Relaxed structures: In0.4375Al0.5625As/In0.1875Ga0.8125Sb on In0.75Al0.25As(110)

Each layer is strained to the substrate's lattice, and an alloy is one quasirandom cell.

Bulk In0.4375Al0.5625As, strained in its (110) plane (9 Al, 16 As and 7 In atoms), relaxed in r2SCAN+rVV10:
32
Lattice="8.4584 0 0 0 11.962 0 0 0 8.1498" pbc="T T T"
As 2.216 4.476 0.915
As 6.342 10.364 0.918
In 4.265 0.029 0.981
In 8.422 0.031 0.984
As 6.244 4.367 1.018
Al 4.263 5.909 0.983
In 8.426 5.903 0.982
As 2.116 10.479 1.022
As 8.346 1.538 3.148
In 2.13 2.994 3.105
Al 6.327 2.997 3.103
As 4.23 7.286 3.063
In 2.137 8.927 3.119
In 6.325 8.922 3.115
As 4.342 1.513 3.158
As 0.003 7.375 3.16
Al 4.257 0.044 5.127
Al 8.426 0.057 5.128
As 6.344 4.498 5.095
Al 4.258 5.919 5.122
Al 8.427 5.925 5.127
As 2.121 10.687 5.098
As 2.111 4.607 5.202
As 6.332 10.573 5.205
As -0.001 1.649 7.037
As 4.229 1.625 7.021
As 8.349 7.49 7.021
Al 2.131 3.015 7.084
Al 6.327 3.005 7.086
As 4.343 7.4 7.115
In 2.134 8.928 7.074
Al 6.329 8.936 7.078

A superlattice of the two layers (18 Al, 32 As, 26 Ga, 20 In and 32 Sb atoms), relaxed in r2SCAN:
128
Lattice="8.4584 0 0 0 11.962 0 0 0 34.2127" pbc="T T T"
As 2.21 4.441 0.929
As 6.345 10.327 0.925
As 2.114 10.367 0.917
As 6.245 4.356 1.05
In 8.436 5.854 1.018
In 4.248 11.893 0.998
In 8.44 11.892 1.029
Al 4.246 5.834 1.081
In 2.126 2.912 3.089
Al 6.326 2.918 3.092
As 4.226 7.235 3.113
In 6.326 8.85 3.105
In 2.131 8.857 3.064
As 4.336 1.44 3.158
As 8.347 1.467 3.162
As 0.002 7.317 3.189
As 6.341 4.421 5.089
Al 4.256 5.843 5.143
Al 8.426 5.85 5.141
As 2.119 10.619 5.054
Al 4.255 11.938 5.13
Al 8.425 11.951 5.133
As 2.111 4.53 5.195
As 6.331 10.505 5.196
As 4.227 1.546 7.035
As 8.457 1.576 7.039
As 8.347 7.421 7.029
In 2.133 8.863 7.045
Al 2.13 2.94 7.082
Al 6.326 2.927 7.08
As 4.342 7.337 7.114
Al 6.327 8.87 7.074
As 2.214 4.406 9.061
Al 4.26 5.837 9.113
In 8.425 5.835 9.14
As 6.341 10.294 9.071
In 8.422 11.921 9.132
As 6.24 4.298 9.154
As 2.114 10.404 9.16
In 4.261 11.924 9.161
Al 6.324 2.937 11.241
As 4.228 7.206 11.181
As 4.339 1.456 11.346
As 8.345 1.487 11.281
In 2.128 2.939 11.262
As 0.003 7.286 11.333
In 2.135 8.844 11.261
In 6.325 8.836 11.262
As 6.334 4.421 13.245
Al 4.255 5.843 13.234
As 2.115 10.636 13.216
Al 8.429 11.943 13.234
Al 8.429 5.843 13.313
As 6.341 10.526 13.323
Al 4.255 11.928 13.307
As 2.121 4.527 13.392
As 0.001 1.552 15.13
As 4.331 7.461 15.086
Al 2.129 2.866 15.222
Al 6.329 2.858 15.179
As 8.353 7.48 15.154
In 2.122 8.921 15.217
Al 6.33 8.906 15.185
As 4.23 1.47 15.276
In 4.252 6.077 17.324
Ga 4.254 0.118 17.375
In 8.433 0.143 17.351
Sb 2.112 4.342 17.423
Sb 6.347 4.295 17.415
In 8.436 6.081 17.37
Sb 6.262 10.395 17.409
Sb 2.196 10.48 17.533
Sb 4.236 1.515 19.655
Sb 8.457 1.589 19.739
Ga 2.138 3.074 19.724
Ga 6.324 3.073 19.741
Sb 4.235 7.557 19.706
Sb 8.457 7.589 19.717
Ga 6.33 9.104 19.715
Ga 2.133 9.093 19.765
Ga 0.002 0.095 21.881
Ga 4.23 0.103 21.878
Sb 2.132 4.558 21.907
Sb 6.33 4.565 21.917
Ga 0.003 6.08 21.875
Ga 4.23 6.09 21.874
Sb 2.12 10.554 21.943
Sb 6.341 10.554 21.909
Sb 0.001 1.597 24.02
Sb 0.002 7.591 24.028
Sb 4.231 7.562 24.037
Sb 4.232 1.517 24.101
Ga 2.138 3.069 24.092
Ga 6.323 3.072 24.103
Ga 2.131 9.087 24.125
Ga 6.331 9.088 24.098
Ga 4.233 0.083 26.337
In -0.001 0.124 26.373
Sb 2.113 4.361 26.384
Sb 6.349 4.356 26.402
In 4.233 6.092 26.403
In 8.458 6.095 26.362
Sb 2.194 10.437 26.392
Sb 6.268 10.431 26.376
Sb 4.231 1.496 28.584
Sb 0.002 1.568 28.744
Ga 2.137 3.049 28.666
Ga 6.324 3.047 28.691
Sb 0 7.614 28.68
Ga 2.131 9.109 28.679
Ga 6.331 9.113 28.672
Sb 4.233 7.584 28.754
Ga 4.229 0.097 30.801
Sb 2.127 4.566 30.831
Ga 0 6.083 30.804
Ga 0.003 0.102 30.908
Sb 6.334 4.563 30.868
Ga 4.231 6.096 30.905
Sb 2.122 10.533 30.896
Sb 6.34 10.541 30.891
Sb 0.003 1.632 33.037
Sb 4.231 1.586 32.957
Sb 8.456 7.528 32.992
Ga 2.139 3.138 33.06
Ga 6.323 3.133 33.11
Sb 4.235 7.455 33.149
Ga 2.138 9.032 33.081
Ga 6.324 9.03 33.067
